Relaxed structures from a DFT study of the asymmetric 64° grain boundary (-1 -3 5)/(-2 0 1) in MnP-type NiSi

They can include metastable forms and reference structures, such as a clean host or a free molecule. Learned potentials proposed many of the starting structures, and made any amorphous part.

A form of the boundary (168 Ni and 168 Si atoms), relaxed in r2SCAN:
336
Lattice="10.0638 0 -0.005 -0.0565 12.1828 -0.0015 -3.515 4.1916 32.9419" pbc="T T T"
Si 8.395 5.107 -0.001
Si 1.596 7.072 0
Si 1.26 0.356 0.11
Ni 3.885 6.846 0.134
Ni 4.828 9.326 0.247
Ni 2.533 10.687 0.518
Ni 3.489 1.005 0.576
Si 6.119 7.451 0.662
Si 5.773 0.778 0.785
Si 9.045 2.686 0.841
Ni 1.272 2.485 0.919
Si 8.631 8.169 0.924
Ni 2.197 4.984 0.987
Ni -0.108 6.323 1.321
Si 3.508 3.129 1.391
Ni 0.808 8.818 1.356
Si 3.107 8.608 1.53
Si 6.38 10.541 1.619
Si 6.043 3.805 1.686
Ni 8.657 10.299 1.705
Ni 9.67 0.605 1.811
Ni 7.358 1.957 2.148
Si 0.851 10.937 2.126
Ni 8.266 4.424 2.205
Si 0.507 4.252 2.32
Si 3.751 6.185 2.345
Si 3.385 11.691 2.432
Ni 6.03 5.928 2.534
Ni 6.945 8.422 2.571
Ni 4.677 9.806 2.887
Si 8.251 6.545 2.977
Ni 5.609 12.307 2.993
Ni 3.399 1.651 3.242
Si 1.122 1.878 3.162
Si 0.696 7.292 3.231
Si 7.938 12.093 3.161
Ni 4.346 4.11 3.291
Ni 2.034 5.498 3.635
Ni 2.954 7.936 3.738
Si 5.669 2.24 3.772
Si 5.246 7.716 3.894
Ni 0.72 9.406 3.934
Si 8.471 9.617 3.894
Ni 1.673 11.923 3.984
Si 8.209 2.907 4.134
Ni 0.371 3.616 4.527
Si 2.976 10.056 4.479
Ni -0.472 1.093 4.598
Si 2.738 3.478 4.749
Ni 8.166 5.075 4.829
Si 5.882 5.273 4.773
Si 5.518 10.808 4.838
Ni 9.044 7.537 4.867
Si 0.315 5.772 5.321
Ni 6.798 8.895 5.267
Si 0.011 11.052 5.337
Ni 7.794 11.348 5.318
Si 3.268 0.966 5.432
Si 2.869 6.458 5.619
Ni 5.56 0.73 5.683
Ni 6.49 3.181 5.704
Ni 5.052 7.149 6.122
Si 0.692 8.602 6.118
Si 7.82 1.277 6.172
Ni 4.236 4.725 6.202
Si 7.327 6.746 6.243
Ni 3.738 11.055 6.367
Ni 1.369 12.46 6.395
Ni 2.996 8.613 6.5
Si 0.435 2.37 6.557
Ni 1.584 4.399 6.588
Si 4.489 2.59 6.756
Si 5.222 9.383 6.935
Si 7.913 9.749 7.168
Ni 1.425 6.809 7.358
Ni 9.087 7.724 7.444
Si 1.782 10.412 7.417
Ni -0.786 11.571 7.421
Si 7.597 3.715 7.713
Ni 2.532 2.006 7.827
Ni 6.254 1.803 7.947
Si 5.355 5.784 8.046
Si 4.182 12.563 8.034
Ni 8.863 1.855 8.09
Si -0.263 5.505 8.219
Ni 7.583 5.874 8.392
Si 2.406 5.064 8.546
Si 3.97 7.908 8.64
Si 7.409 12.048 8.59
Si 0.776 12.844 8.559
Ni 4.232 3.79 8.737
Ni 0.671 3.51 8.821
Ni 6.345 9.964 8.818
Ni 3.861 10.316 8.844
Si 0.623 8.338 8.933
Si 7.551 8.107 9.026
Ni 0.757 10.567 9.352
Ni 5.564 12.316 9.871
Ni 2.599 12.386 9.907
Si 2.506 2.557 10.005
Si 5.842 2.55 10.026
Ni 2.295 6.866 10.017
Ni -0.915 12.388 10.018
Ni 5.806 6.893 10.094
Si -0.944 2.541 10.203
Ni -0.926 6.856 10.196
Si 4.123 5.404 10.433
Si 0.681 5.256 10.528
Si 7.453 5.262 10.573
Si -0.998 10.291 10.837
Si 2.462 10.287 10.791
Ni 4.018 8.67 10.934
Si 5.608 10.287 10.896
Ni 7.392 8.786 11.137
Ni 0.722 8.741 11.158
Si 0.825 13.083 11.316
Si 7.354 13.067 11.276
Ni 4.131 3.329 11.403
Si 4.095 13.197 11.357
Ni 0.828 3.241 11.478
Ni 7.431 3.243 11.507
Ni -0.939 5.15 12.248
Ni 2.444 5.197 12.159
Ni 5.75 5.194 12.183
Si -0.971 7.524 12.344
Si 2.412 7.522 12.264
Si 5.726 7.533 12.29
Ni -0.977 11.917 12.526
Ni 2.429 11.895 12.529
Ni 5.725 11.904 12.53
Si 4.058 10.303 12.837
Si 0.716 10.375 12.839
Si 7.412 10.373 12.843
Si 2.475 3.132 13.14
Si -0.916 3.083 13.158
Si 5.769 3.146 13.171
Ni 0.732 13.758 13.48
Ni 4.078 13.76 13.511
Ni 7.386 13.754 13.477
Si 0.758 5.925 13.596
Si 4.086 5.941 13.605
Si 7.428 5.935 13.599
Ni 0.734 8.277 13.716
Ni 4.067 8.258 13.744
Ni 7.409 8.283 13.731
Ni -0.977 10.217 14.537
Ni 2.392 10.204 14.545
Ni 5.74 10.201 14.552
Si -0.975 12.581 14.677
Si 2.393 12.559 14.686
Si 5.732 12.55 14.699
Ni -0.937 4.739 14.832
Ni 2.42 4.752 14.837
Ni 5.771 4.766 14.85
Si 0.753 3.209 15.173
Si 4.104 3.216 15.184
Si 7.441 3.21 15.19
Si -0.956 8.144 15.424
Si 2.4 8.132 15.442
Si 5.756 8.134 15.453
Ni 0.726 6.602 15.768
Ni 4.081 6.598 15.793
Ni 7.437 6.605 15.777
Si 7.422 10.95 15.949
Si 0.702 10.952 15.925
Si 4.07 10.952 15.943
Ni 0.712 13.309 16.06
Ni 4.053 13.309 16.082
Ni 7.405 13.308 16.073
Ni -0.929 3.062 16.867
Ni 2.423 3.061 16.859
Ni 5.764 3.061 16.881
Si -0.947 5.421 16.992
Si 2.406 5.418 16.998
Si 5.774 5.418 17.016
Ni 2.395 9.772 17.148
Ni -0.961 9.765 17.164
Ni 5.75 9.769 17.172
Si 0.72 8.237 17.487
Si 4.076 8.238 17.498
Si 7.432 8.226 17.517
Si -0.965 13.16 17.751
Si 2.372 13.154 17.756
Si 5.723 13.161 17.768
Ni 0.705 11.604 18.091
Ni 4.056 11.619 18.104
Ni 7.413 11.631 18.109
Si 0.744 3.82 18.242
Si 4.083 3.812 18.255
Si 7.451 3.79 18.264
Ni 0.736 6.169 18.389
Ni 4.084 6.166 18.396
Ni 7.453 6.153 18.403
Ni -0.933 8.087 19.21
Ni 2.409 8.112 19.197
Ni 5.742 8.093 19.225
Si -0.952 10.435 19.341
Si 2.39 10.429 19.336
Si 5.718 10.445 19.345
Ni 2.398 2.61 19.429
Ni -0.91 2.617 19.463
Ni 5.744 2.612 19.46
Si 0.707 13.224 19.77
Si 4.001 13.238 19.801
Si 7.392 13.287 19.782
Si -0.937 5.998 20.097
Si 5.76 5.995 20.102
Si 2.418 6.067 20.104
Ni 0.751 4.466 20.411
Ni 4.047 4.476 20.412
Ni 7.453 4.453 20.415
Si 7.447 8.846 20.597
Si 0.75 8.838 20.651
Si 4.064 8.848 20.677
Ni 7.415 11.221 20.693
Ni 0.726 11.177 20.758
Ni 4.032 11.173 20.781
Ni -0.955 13.127 21.434
Ni 2.345 13.041 21.538
Ni 5.647 13.13 21.463
Si 2.381 3.174 21.584
Si 5.651 3.287 21.625
Si -0.878 3.303 21.665
Ni -0.916 7.584 21.804
Ni 5.753 7.629 21.783
Si 0.868 6.083 22.045
Ni 2.458 7.7 22.007
Si 4.014 6.083 22.15
Si 7.474 6.079 22.104
Si -0.977 11.108 22.367
Si 5.794 11.115 22.412
Si 2.353 10.966 22.508
Ni 7.402 9.515 22.744
Si 7.42 13.83 22.738
Ni 0.67 9.477 22.847
Ni 7.391 3.982 22.923
Ni 4.181 9.505 22.924
Si 0.633 13.82 22.915
Si 3.97 13.813 22.935
Ni 3.877 3.984 23.033
Ni 0.912 4.054 23.069
Ni 5.719 5.804 23.589
Si -1.075 8.263 23.914
Si 5.853 8.033 24.008
Ni 2.615 6.054 24.096
Ni 0.131 6.406 24.123
Ni 5.805 12.86 24.12
Ni 2.243 12.58 24.204
Si 2.506 8.462 24.301
Si 5.7 3.526 24.382
Si -0.933 4.322 24.351
Si 4.07 11.307 24.395
Ni -1.107 10.496 24.548
Si 6.739 10.865 24.722
Si 2.294 3.807 24.907
Si 1.121 10.587 24.894
Ni -2.387 14.516 24.85
Ni 0.222 14.568 24.993
Ni 3.944 14.364 25.114
Si -1.121 12.656 25.228
Ni 7.262 4.799 25.52
Si 4.694 5.958 25.524
Ni -2.611 8.646 25.496
Ni 5.05 9.561 25.582
Si -1.438 6.621 25.773
Si 1.254 6.987 26.006
Si 1.987 13.78 26.184
Ni 3.48 7.758 26.441
Ni 4.892 11.972 26.353
Si 6.041 14 26.384
Ni 5.107 3.91 26.545
Ni 2.738 5.315 26.573
Si -0.851 9.625 26.698
Ni 2.24 11.645 26.739
Si 5.784 7.768 26.823
Ni 1.424 9.221 26.819
Si -1.344 15.093 26.769
Ni -0.014 13.19 27.237
Si 3.607 9.912 27.321
Ni 0.915 15.64 27.258
Si 3.208 15.404 27.509
Ni -1.318 5.022 27.623
Si 6.464 5.318 27.603
Si 6.161 10.598 27.619
Ni -0.322 7.475 27.674
Si 0.958 5.562 28.102
Ni -2.569 8.833 28.074
Ni -1.69 11.295 28.111
Si 0.594 11.097 28.168
Si 3.738 12.892 28.192
Ni 6.947 15.277 28.343
Ni 6.105 12.754 28.414
Si 3.5 6.314 28.462
Si -1.734 13.463 28.807
Ni 4.803 4.447 28.957
Si -1.996 6.753 29.047
Ni 5.756 6.964 29.007
Si 1.23 8.654 29.046
Ni 3.522 8.434 29.203
Si 0.807 14.13 29.169
Ni 4.442 10.872 29.306
Si 5.78 9.078 29.71
Ni 2.13 12.26 29.65
Ni 3.077 14.719 29.699
Si -1.462 4.277 29.78
Si 5.354 14.492 29.779
Ni 0.867 4.063 29.948
Si -1.775 9.826 29.964
Ni 1.798 6.564 30.054
Ni -0.469 7.949 30.369
Ni 0.446 10.442 30.406
Si 3.091 4.68 30.509
Si 2.725 10.185 30.596
Si 5.969 12.118 30.621
Ni -1.79 11.946 30.736
Si 5.624 5.433 30.814
Ni -0.882 14.414 30.793
Ni -3.194 15.765 31.13
Ni -2.181 6.071 31.236
Si 0.096 5.829 31.321
Si 0.433 12.565 31.255
Si 3.369 7.762 31.41
Ni 5.668 7.552 31.584
Ni 6.584 10.047 31.619
Si 2.968 13.241 31.55
Si -2.155 8.201 32.017
Ni 4.279 11.386 31.954
Ni 5.204 13.885 32.022
Si -2.569 13.685 32.099
Si 0.703 15.593 32.155
Si 0.357 8.919 32.278
Ni 3.943 5.683 32.422
Ni 2.987 15.365 32.364
Ni 1.648 7.044 32.693
Ni 2.591 9.524 32.807
Si 5.216 16.015 32.831

A form of the boundary (168 Ni and 168 Si atoms), relaxed in r2SCAN:
336
Lattice="10.0638 0 -0.0083 -0.0565 12.1828 0.0027 -3.504 4.1823 32.9447" pbc="T T T"
Si 8.384 5.118 -0.004
Si 1.596 7.072 0
Si 1.26 0.356 0.11
Ni 3.885 6.846 0.134
Ni 4.828 9.326 0.247
Ni 2.533 10.688 0.518
Ni 3.489 1.006 0.576
Si 6.118 7.451 0.663
Si 5.773 0.778 0.785
Si 9.045 2.686 0.841
Ni 1.271 2.485 0.919
Si 8.631 8.169 0.924
Ni 2.197 4.984 0.987
Ni -0.109 6.323 1.321
Si 3.508 3.129 1.391
Ni 0.808 8.819 1.356
Si 3.107 8.608 1.53
Si 6.379 10.541 1.62
Si 6.042 3.805 1.686
Ni 8.657 10.299 1.705
Ni 9.669 0.605 1.81
Ni 7.357 1.957 2.148
Si 0.851 10.938 2.126
Ni 8.265 4.424 2.205
Si 0.506 4.252 2.32
Si 3.75 6.185 2.344
Si 3.384 11.691 2.432
Ni 6.029 5.928 2.535
Ni 6.944 8.421 2.572
Ni 4.677 9.806 2.887
Si 8.25 6.544 2.977
Ni 5.609 12.307 2.993
Ni 3.398 1.652 3.242
Si 1.121 1.878 3.162
Si 0.695 7.293 3.231
Si 7.937 12.093 3.161
Ni 4.345 4.11 3.291
Ni 2.033 5.498 3.634
Ni 2.952 7.936 3.737
Si 5.668 2.24 3.772
Si 5.245 7.716 3.895
Ni 0.719 9.407 3.934
Si 8.471 9.617 3.894
Ni 1.672 11.923 3.984
Si 8.209 2.907 4.134
Ni 0.37 3.616 4.527
Si 2.975 10.056 4.479
Ni -0.472 1.094 4.601
Si 2.737 3.479 4.749
Ni 8.165 5.075 4.829
Si 5.881 5.273 4.773
Si 5.517 10.807 4.838
Ni 9.043 7.537 4.867
Si 0.314 5.773 5.321
Ni 6.797 8.895 5.268
Si 0.011 11.052 5.338
Ni 7.793 11.348 5.318
Si 3.267 0.966 5.433
Si 2.868 6.458 5.619
Ni 5.56 0.73 5.682
Ni 6.49 3.18 5.704
Ni 5.051 7.149 6.123
Si 0.691 8.602 6.117
Si 7.82 1.276 6.172
Ni 4.234 4.725 6.202
Si 7.326 6.745 6.243
Ni 3.737 11.055 6.367
Ni 1.368 12.459 6.396
Ni 2.995 8.613 6.499
Si 0.434 2.369 6.557
Ni 1.582 4.399 6.589
Si 4.489 2.59 6.757
Si 5.221 9.383 6.936
Si 7.912 9.75 7.169
Ni 1.425 6.81 7.358
Ni 9.086 7.724 7.444
Si 1.782 10.412 7.417
Ni -0.788 11.572 7.429
Si 7.598 3.714 7.712
Ni 2.532 2.007 7.827
Ni 6.254 1.803 7.948
Si 5.354 5.785 8.047
Si 4.181 12.564 8.034
Ni 8.863 1.854 8.091
Si -0.264 5.504 8.218
Ni 7.582 5.873 8.393
Si 2.406 5.064 8.545
Si 3.968 7.909 8.639
Si 7.408 12.047 8.591
Si 0.776 12.845 8.559
Ni 4.233 3.79 8.737
Ni 0.67 3.511 8.822
Ni 6.344 9.962 8.82
Ni 3.861 10.317 8.844
Si 0.622 8.338 8.932
Si 7.551 8.106 9.026
Ni 0.758 10.567 9.352
Ni 5.563 12.317 9.872
Ni 2.599 12.387 9.908
Si 2.506 2.558 10.005
Si 5.843 2.551 10.026
Ni 2.295 6.866 10.017
Ni -0.916 12.388 10.018
Ni 5.805 6.894 10.094
Si -0.944 2.541 10.203
Ni -0.926 6.856 10.196
Si 4.123 5.405 10.433
Si 0.682 5.256 10.528
Si 7.452 5.263 10.574
Si -0.998 10.292 10.837
Si 2.462 10.288 10.791
Ni 4.019 8.672 10.933
Si 5.608 10.289 10.898
Ni 7.391 8.788 11.136
Ni 0.723 8.742 11.158
Si 0.825 13.084 11.316
Si 7.353 13.067 11.276
Ni 4.131 3.33 11.403
Si 4.095 13.198 11.357
Ni 0.829 3.241 11.478
Ni 7.431 3.244 11.507
Ni -0.939 5.151 12.248
Ni 2.444 5.198 12.159
Ni 5.75 5.195 12.183
Si -0.971 7.525 12.343
Si 2.412 7.524 12.264
Si 5.726 7.534 12.29
Ni -0.977 11.918 12.526
Ni 2.429 11.895 12.53
Ni 5.725 11.905 12.53
Si 4.058 10.303 12.837
Si 0.716 10.376 12.838
Si 7.412 10.374 12.844
Si 2.475 3.133 13.14
Si -0.916 3.084 13.158
Si 5.769 3.147 13.171
Ni 0.732 13.759 13.481
Ni 4.078 13.761 13.512
Ni 7.387 13.755 13.477
Si 0.758 5.926 13.596
Si 4.086 5.942 13.605
Si 7.428 5.936 13.599
Ni 0.734 8.278 13.716
Ni 4.067 8.259 13.744
Ni 7.409 8.284 13.731
Ni -0.977 10.218 14.537
Ni 2.392 10.205 14.545
Ni 5.74 10.202 14.552
Si -0.975 12.582 14.677
Si 2.393 12.56 14.686
Si 5.732 12.551 14.699
Ni -0.937 4.74 14.832
Ni 2.42 4.753 14.837
Ni 5.771 4.767 14.849
Si 0.753 3.211 15.173
Si 4.105 3.217 15.185
Si 7.441 3.211 15.19
Si -0.956 8.145 15.424
Si 2.4 8.133 15.442
Si 5.757 8.135 15.453
Ni 0.726 6.603 15.768
Ni 4.081 6.599 15.793
Ni 7.438 6.606 15.777
Si 0.702 10.953 15.925
Si 4.07 10.953 15.943
Si 7.423 10.95 15.949
Ni 0.712 13.31 16.06
Ni 4.053 13.31 16.082
Ni 7.406 13.309 16.074
Ni -0.929 3.063 16.867
Ni 2.423 3.062 16.859
Ni 5.765 3.062 16.881
Si -0.946 5.422 16.992
Si 2.406 5.419 16.998
Si 5.774 5.419 17.016
Ni 2.395 9.773 17.148
Ni -0.961 9.766 17.164
Ni 5.751 9.77 17.172
Si 0.72 8.238 17.487
Si 4.076 8.239 17.499
Si 7.432 8.227 17.517
Si -0.965 13.161 17.751
Si 2.372 13.155 17.756
Si 5.723 13.162 17.768
Ni 0.705 11.605 18.091
Ni 4.056 11.619 18.104
Ni 7.413 11.632 18.109
Si 0.744 3.821 18.241
Si 4.084 3.813 18.255
Si 7.451 3.791 18.264
Ni 0.736 6.17 18.389
Ni 4.085 6.167 18.396
Ni 7.453 6.154 18.404
Ni -0.933 8.088 19.21
Ni 2.409 8.113 19.197
Ni 5.742 8.094 19.225
Si -0.952 10.436 19.342
Si 2.39 10.43 19.336
Si 5.718 10.446 19.345
Ni 2.399 2.611 19.429
Ni -0.91 2.618 19.464
Ni 5.744 2.613 19.46
Si 0.707 13.225 19.77
Si 4.002 13.239 19.801
Si 7.392 13.288 19.783
Si -0.936 5.999 20.097
Si 5.761 5.996 20.103
Si 2.419 6.069 20.104
Ni 0.752 4.467 20.41
Ni 4.047 4.477 20.411
Ni 7.454 4.454 20.415
Si 7.448 8.847 20.598
Si 0.751 8.839 20.651
Si 4.064 8.849 20.677
Ni 7.415 11.221 20.693
Ni 0.726 11.177 20.758
Ni 4.032 11.174 20.782
Ni -0.955 13.128 21.434
Ni 2.345 13.042 21.538
Ni 5.647 13.131 21.463
Si 2.382 3.175 21.584
Si 5.651 3.288 21.625
Si -0.877 3.305 21.665
Ni -0.915 7.584 21.805
Ni 5.754 7.63 21.783
Si 0.868 6.083 22.043
Ni 2.458 7.7 22.008
Si 4.015 6.084 22.15
Si 7.475 6.081 22.104
Si -0.976 11.11 22.367
Si 5.794 11.116 22.413
Si 2.353 10.967 22.508
Ni 7.402 9.516 22.745
Si 7.42 13.831 22.738
Ni 0.671 9.478 22.847
Ni 7.392 3.984 22.923
Ni 4.181 9.506 22.924
Si 0.634 13.821 22.915
Si 3.971 13.814 22.936
Ni 3.878 3.986 23.033
Ni 0.914 4.055 23.069
Ni 5.719 5.805 23.589
Si -1.075 8.266 23.915
Si 5.854 8.034 24.009
Ni 2.615 6.055 24.097
Ni 0.132 6.411 24.121
Ni 5.806 12.862 24.119
Ni 2.244 12.582 24.204
Si -0.932 4.325 24.35
Si 2.508 8.463 24.302
Si 5.701 3.527 24.382
Si 4.07 11.309 24.395
Ni -1.106 10.499 24.548
Si 6.741 10.868 24.723
Ni -2.386 14.518 24.85
Si 2.295 3.808 24.907
Si 1.123 10.587 24.894
Ni 0.223 14.569 24.993
Ni 3.944 14.365 25.114
Si -1.122 12.658 25.228
Ni 7.264 4.8 25.512
Si 4.694 5.96 25.524
Ni -2.61 8.648 25.497
Ni 5.051 9.562 25.583
Si -1.436 6.622 25.772
Si 1.256 6.989 26.005
Si 1.988 13.782 26.184
Ni 3.481 7.76 26.442
Ni 4.895 11.973 26.352
Si 6.042 14.003 26.384
Ni 5.108 3.913 26.545
Ni 2.739 5.317 26.573
Si -0.85 9.627 26.698
Ni 2.242 11.647 26.739
Si 5.785 7.77 26.823
Ni 1.426 9.223 26.818
Si -1.343 15.096 26.769
Ni -0.014 13.192 27.237
Si 3.608 9.914 27.322
Ni 0.916 15.642 27.259
Si 3.209 15.406 27.508
Ni -1.317 5.024 27.623
Si 6.466 5.32 27.603
Si 6.162 10.6 27.62
Ni -0.321 7.477 27.673
Si 0.959 5.565 28.102
Ni -2.567 8.835 28.074
Ni -1.689 11.297 28.112
Si 0.595 11.099 28.168
Si 3.74 12.894 28.192
Ni 6.948 15.279 28.339
Ni 6.106 12.756 28.414
Si 3.501 6.316 28.462
Si -1.732 13.465 28.807
Ni 4.804 4.449 28.956
Si -1.994 6.755 29.047
Ni 5.757 6.965 29.007
Si 1.232 8.656 29.046
Ni 3.524 8.436 29.204
Si 0.808 14.132 29.169
Ni 4.443 10.874 29.307
Ni 2.131 12.262 29.65
Si 5.781 9.079 29.71
Ni 3.078 14.721 29.699
Si -1.461 4.279 29.78
Si 5.355 14.494 29.779
Ni 0.867 4.065 29.948
Si -1.774 9.828 29.964
Ni 1.799 6.566 30.054
Ni -0.468 7.951 30.369
Ni 0.448 10.444 30.406
Si 3.092 4.681 30.509
Si 2.726 10.187 30.596
Si 5.97 12.12 30.621
Ni -1.789 11.948 30.736
Si 5.625 5.434 30.815
Ni -0.881 14.416 30.793
Ni -3.193 15.767 31.131
Ni -2.181 6.073 31.236
Si 0.097 5.831 31.321
Si 0.434 12.567 31.255
Si 3.37 7.764 31.411
Ni 5.669 7.554 31.585
Ni 6.585 10.049 31.62
Si 2.969 13.243 31.55
Si -2.155 8.203 32.017
Ni 4.28 11.388 31.954
Ni 5.205 13.887 32.022
Si -2.568 13.687 32.1
Si 0.704 15.595 32.156
Si 0.358 8.921 32.278
Ni 3.943 5.685 32.422
Ni 2.987 15.367 32.365
Ni 1.648 7.046 32.693
Ni 2.591 9.526 32.807
Si 5.216 16.016 32.831
